Relaxed crystal structures

CuPtSbS3 (P212121), relaxed in HSE06:
{"group": "P2_12_12_1", "cell": {"a": 5.012, "b": 7.623, "c": 12.729}, "sites": [["Cu", "4a", 0.0272, 0.1176, 0.436], ["Pt", "4a", 0.0048, 0.6298, 0.7505], ["Sb", "4a", 0.0354, 0.1238, 0.128], ["S", "4a", 0.2169, 0.1304, 0.9112], ["S", "4a", 0.2263, 0.628, 0.9127], ["S", "4a", 0.2402, 0.3789, 0.7075]]}

GaGeSe (R-3m), relaxed in HSE06:
{"group": "R-3m", "cell": {"a": 3.889, "c": 35.748}, "sites": [["Ga", "6c", 0, 0, 0.2471], ["Ge", "6c", 0, 0, 0.1788], ["Se", "6c", 0, 0, 0.389]]}

GaGeSe (R-3m), relaxed in HSEsol:
{"group": "R-3m", "cell": {"a": 3.85, "c": 33.855}, "sites": [["Ga", "6c", 0, 0, 0.2509], ["Ge", "6c", 0, 0, 0.1795], ["Se", "6c", 0, 0, 0.3837]]}

RhSbSe (P213), relaxed in HSE06:
{"group": "P2_13", "cell": {"a": 6.18}, "sites": [["Rh", "4a", 0.2551, 0.2551, 0.2551], ["Sb", "4a", 0.6271, 0.6271, 0.6271], ["Se", "4a", 0.8713, 0.8713, 0.8713]]}

CdAl4Sb4S (R3m), relaxed in HSE06:
{"group": "R3m", "cell": {"a": 4.338, "c": 52.721}, "sites": [["Cd", "3a", 0, 0, 0], ["Al", "3a", 0, 0, 0.1961], ["Al", "3a", 0, 0, 0.3939], ["Al", "3a", 0, 0, 0.5972], ["Al", "3a", 0, 0, 0.795], ["Sb", "3a", 0, 0, 0.1454], ["Sb", "3a", 0, 0, 0.5465], ["Sb", "3a", 0, 0, 0.7442], ["Sb", "3a", 0, 0, 0.9474], ["S", "3a", 0, 0, 0.3507]]}

CdAl4Sb4S (I-4), relaxed in HSE06:
{"group": "I-4", "cell": {"a": 9.608, "c": 6.079}, "sites": [["Cd", "2a", 0, 0, 0], ["Al", "8g", 0.1888, 0.4063, 0.0163], ["Sb", "8g", 0.2132, 0.8945, 0.2622], ["S", "2c", 0, 0.5, 0.25]]}

BaCdSiSe4 (Ama2), relaxed in HSE06:
{"group": "Ama2", "cell": {"a": 11.39, "b": 11.03, "c": 6.696}, "sites": [["Ba", "4a", 0, 0, 0], ["Cd", "4b", 0.25, 0.1598, 0.4285], ["Si", "4b", 0.25, 0.2809, 0.9882], ["Se", "4b", 0.25, 0.1052, 0.8044], ["Se", "4b", 0.25, 0.433, 0.7622], ["Se", "8c", 0.0895, 0.2706, 0.1926]]}

Hg4CdTeSe4 (I-4m2), relaxed in HSE06:
{"group": "I-4m2", "cell": {"a": 4.425, "c": 31.164}, "sites": [["Hg", "4e", 0, 0, 0.1945], ["Hg", "4e", 0, 0, 0.4034], ["Cd", "2a", 0, 0, 0], ["Te", "2c", 0, 0.5, 0.25], ["Se", "4f", 0, 0.5, 0.0479], ["Se", "4f", 0, 0.5, 0.6455]]}

Hg4CdTeSe4 (I-4), relaxed in HSE06:
{"group": "I-4", "cell": {"a": 9.87, "c": 6.256}, "sites": [["Cd", "2a", 0, 0, 0], ["Hg", "8g", 0.2049, 0.3954, 0.9844], ["Se", "8g", 0.1955, 0.9006, 0.2509], ["Te", "2c", 0, 0.5, 0.25]]}

SrCdSiSe4 (Ama2), relaxed in HSE06:
{"group": "Ama2", "cell": {"a": 10.917, "b": 10.74, "c": 6.657}, "sites": [["Sr", "4a", 0, 0, 0], ["Cd", "4b", 0.25, 0.1605, 0.4341], ["Si", "4b", 0.25, 0.2787, 0.9892], ["Se", "4b", 0.25, 0.0963, 0.809], ["Se", "4b", 0.25, 0.431, 0.7549], ["Se", "8c", 0.082, 0.2701, 0.1937]]}
